Relaxed structures from a DFT study of Ta substituting for Al at the Σ5 (210)[001] symmetric tilt grain boundary in L12 Al3Sc

They can include metastable forms and reference structures, such as a clean host or a free molecule. Learned potentials proposed many of the starting structures, and made any amorphous part.

A bicrystal and its third vector (Al125Sc42Ta), relaxed in r2SCAN:
168
Lattice="12.2598 0 0 0 9.1379 0.0097 0 0.028 26.371" pbc="T T T"
Al 2.043 1.536 0.21
Al 6.13 1.536 0.212
Al 10.217 1.536 0.21
Sc 0 8.482 0.866
Sc 4.088 8.478 0.871
Sc 8.172 8.478 0.871
Al 2.045 4.007 1.258
Al 6.13 4.006 1.261
Al 10.215 4.007 1.258
Al 0 2.27 1.916
Al 4.087 2.272 1.924
Al 8.173 2.272 1.924
Al 2.044 6.933 2.253
Al 6.13 6.93 2.255
Al 10.219 6.932 2.252
Al 2.044 0.465 2.857
Al 6.13 0.465 2.863
Al 10.218 0.465 2.857
Sc 0 5.032 2.954
Sc 4.089 5.033 2.96
Sc 8.172 5.033 2.96
Al -0.001 7.8 3.823
Al 4.085 7.8 3.828
Al 8.173 7.799 3.828
Al 2.043 3.206 3.872
Al 6.129 3.207 3.88
Al 10.214 3.206 3.872
Sc -0.001 1.392 4.735
Sc 4.086 1.392 4.744
Sc 8.171 1.392 4.743
Al 2.043 5.935 4.805
Al 6.129 5.936 4.809
Al 10.217 5.934 4.805
Al 2.042 8.688 5.632
Al 10.215 8.689 5.634
Al -0.001 4.126 5.67
Al 4.09 4.124 5.696
Al 8.167 4.123 5.695
Al 6.129 8.693 5.652
Al 2.057 2.286 6.593
Al 6.129 2.297 6.597
Al 10.201 2.286 6.593
Sc -0.001 6.867 6.605
Sc 4.085 6.869 6.6
Sc 8.174 6.869 6.601
Al 0 0.465 7.478
Al 4.082 0.47 7.509
Al 8.176 0.47 7.508
Al 6.13 5.039 7.549
Al 2.058 5.041 7.553
Al 10.202 5.041 7.552
Sc -0.001 3.212 8.354
Sc 4.103 3.199 8.44
Sc 8.156 3.199 8.44
Al 2.056 7.817 8.386
Al 6.129 7.796 8.398
Al 10.202 7.817 8.385
Al 6.13 1.384 9.327
Al 2.002 1.417 9.351
Al 10.255 1.417 9.352
Al -0.001 5.894 9.363
Al 4.09 5.92 9.37
Al 8.168 5.92 9.369
Sc -0.001 8.64 10.215
Al 6.129 4.12 10.329
Sc 4.085 8.694 10.258
Sc 8.171 8.694 10.258
Al 2.003 4.072 10.353
Al 10.256 4.072 10.352
Al 2.057 6.768 10.924
Al 6.128 6.791 10.932
Al 10.198 6.768 10.923
Ta 12.259 2.329 11.176
Al 4.072 2.331 11.279
Al 8.186 2.331 11.278
Al 6.129 0.621 11.928
Al 1.996 0.66 11.918
Al 10.261 0.66 11.918
Sc 4.106 5.249 12.328
Sc 8.155 5.251 12.327
Sc 12.258 5.286 12.352
Al 1.928 3.082 12.95
Al 10.33 3.083 12.949
Al 6.128 3.078 12.972
Al 2.077 7.668 13.372
Al 6.129 7.651 13.374
Al 10.182 7.668 13.371
Sc 4.095 0.735 14.046
Sc 8.162 0.735 14.048
Sc 12.258 0.78 14.028
Al 2.059 5.195 14.436
Al 6.13 5.18 14.448
Al 10.202 5.195 14.437
Al -0.001 6.932 15.078
Al 4.084 6.928 15.101
Al 8.173 6.927 15.101
Al 2.055 2.282 15.436
Al 6.13 2.282 15.442
Al 10.204 2.282 15.436
Al 2.048 8.749 16.034
Al 6.13 8.742 16.032
Al 10.213 8.75 16.034
Sc -0.001 4.181 16.148
Sc 4.091 4.18 16.16
Sc 8.169 4.178 16.16
Al 0 1.415 17.001
Al 4.083 1.41 17.01
Al 8.177 1.41 17.01
Al 2.045 6.005 17.052
Al 6.131 6.003 17.066
Al 10.216 6.005 17.054
Sc 0 7.816 17.91
Sc 4.088 7.817 17.92
Sc 8.171 7.817 17.919
Al 2.044 3.274 17.987
Al 6.13 3.279 17.997
Al 10.216 3.273 17.988
Al 2.042 0.517 18.822
Al 6.13 0.516 18.825
Al 10.218 0.516 18.822
Al -0.001 5.091 18.877
Al 4.084 5.089 18.884
Al 8.173 5.089 18.884
Sc 0 2.348 19.778
Sc 4.086 2.345 19.779
Sc 8.172 2.346 19.779
Al 2.041 6.917 19.775
Al 6.129 6.915 19.779
Al 10.216 6.918 19.775
Al 2.043 4.174 20.733
Al 6.129 4.176 20.732
Al 10.215 4.174 20.732
Al -0.001 8.743 20.671
Al 4.085 8.741 20.673
Al 8.175 8.741 20.672
Al 2.042 1.414 21.564
Al 6.129 1.412 21.565
Al 10.217 1.414 21.565
Sc -0.001 6.013 21.632
Sc 4.084 6.014 21.632
Sc 8.173 6.013 21.633
Al 4.086 3.281 22.546
Al 8.172 3.282 22.546
Al 12.259 3.282 22.548
Al 2.042 7.828 22.492
Al 6.128 7.826 22.492
Al 10.214 7.828 22.492
Sc -0.001 0.513 23.407
Sc 4.087 0.512 23.407
Sc 8.172 0.513 23.407
Al 2.042 5.085 23.513
Al 6.128 5.086 23.513
Al 10.212 5.086 23.512
Al 2.043 2.412 24.119
Al 6.129 2.411 24.12
Al 10.215 2.412 24.119
Al 4.089 6.894 24.447
Al 8.171 6.894 24.447
Al 0 6.895 24.451
Al 2.045 8.634 25.11
Al 6.13 8.633 25.112
Al 10.215 8.634 25.11
Sc 0 3.967 25.501
Sc 4.089 3.964 25.5
Sc 8.171 3.964 25.5
Al 2.048 6.161 26.163
Al 6.13 6.159 26.164
Al 10.212 6.161 26.163
